Relaxed crystal structures

Li3CaAg2 (C2/m), relaxed in r2SCAN:
{"group": "C2/m", "cell": {"a": 14.036, "b": 4.503, "c": 8.844, "beta": 119.63}, "sites": [["Li", "4i", 0.055, 0, 0.39], ["Li", "4i", 0.2846, 0, 0.4568], ["Li", "4i", 0.4183, 0, 0.3037], ["Ca", "4i", 0.1372, 0, 0.0198], ["Ag", "4i", 0.2073, 0, 0.7251], ["Ag", "4i", 0.4335, 0, 0.8107]]}

La3Ag5Zn6 (Immm), relaxed in r2SCAN:
{"group": "Immm", "cell": {"a": 4.497, "b": 9.479, "c": 13.478}, "sites": [["La", "2a", 0, 0, 0], ["La", "4i", 0, 0, 0.2999], ["Ag", "2d", 0.5, 0, 0.5], ["Ag", "8l", 0, 0.3503, 0.3354], ["Zn", "4h", 0, 0.1939, 0.5], ["Zn", "8l", 0, 0.2891, 0.1275]]}

YAgAl2 (R-3m), relaxed in r2SCAN:
{"group": "R-3m", "cell": {"a": 5.554, "c": 26.268}, "sites": [["Y", "3a", 0, 0, 0], ["Y", "6c", 0, 0, 0.1416], ["Ag", "3b", 0, 0, 0.5], ["Ag", "6c", 0, 0, 0.3352], ["Al", "18h", 0.1635, 0.8365, 0.2497]]}

YAgAl2 (Cmcm), relaxed in r2SCAN:
{"group": "Cmcm", "cell": {"a": 4.492, "b": 10.361, "c": 6.773}, "sites": [["Y", "4c", 0, 0.0838, 0.25], ["Ag", "4c", 0, 0.7936, 0.25], ["Al", "8f", 0, 0.3758, 0.0537]]}

BaAg4As2 (P42/mnm), relaxed in r2SCAN:
{"group": "P4_2/mnm", "cell": {"a": 8.308, "c": 4.369}, "sites": [["Ba", "2a", 0, 0, 0], ["Ag", "8i", 0.1581, 0.5856, 0], ["As", "4f", 0.2817, 0.2817, 0]]}

BaAg4As2 (R-3m), relaxed in r2SCAN:
{"group": "R-3m", "cell": {"a": 4.612, "c": 25.296}, "sites": [["Ba", "3a", 0, 0, 0], ["Ag", "6c", 0, 0, 0.4349], ["Ag", "6c", 0, 0, 0.1459], ["As", "6c", 0, 0, 0.2516]]}

RbAg3Cd2 (Cmcm), relaxed in r2SCAN:
{"group": "Cmcm", "cell": {"a": 11.586, "b": 9.275, "c": 5.784}, "sites": [["Rb", "4c", 0, 0.1683, 0.25], ["Ag", "4c", 0, 0.5836, 0.25], ["Ag", "8g", 0.2024, 0.7639, 0.25], ["Cd", "8e", 0.2954, 0, 0]]}

RbAg3Cd2 (P6/mmm), relaxed in r2SCAN:
{"group": "P6/mmm", "cell": {"a": 6.128, "c": 4.478}, "sites": [["Rb", "1a", 0, 0, 0], ["Cd", "2c", "1/3", "2/3", 0], ["Ag", "3g", 0.5, 0, 0.5]]}

Ag6ZnIn3 (P21/m), relaxed in r2SCAN:
{"group": "P2_1/m", "cell": {"a": 8.049, "b": 4.702, "c": 10.485, "beta": 110.57}, "sites": [["Ag", "2e", 0.0024, 0.25, 0.1696], ["Ag", "2e", 0.2257, 0.25, 0.4706], ["Ag", "2e", 0.3997, 0.25, 0.2805], ["Ag", "2e", 0.6045, 0.25, 0.0692], ["Ag", "2e", 0.7979, 0.25, 0.8602], ["Ag", "2e", 0.9753, 0.25, 0.6655], ["Zn", "2e", 0.5992, 0.25, 0.5638], ["In", "2e", 0.1947, 0.25, 0.9728], ["In", "2e", 0.4155, 0.25, 0.7703], ["In", "2e", 0.8254, 0.25, 0.3733]]}

LaAgAl2 (R-3m), relaxed in r2SCAN:
{"group": "R-3m", "cell": {"a": 5.7, "c": 27.177}, "sites": [["La", "3a", 0, 0, 0], ["La", "6c", 0, 0, 0.1426], ["Ag", "3b", 0, 0, 0.5], ["Ag", "6c", 0, 0, 0.3354], ["Al", "18h", 0.1642, 0.8358, 0.2521]]}
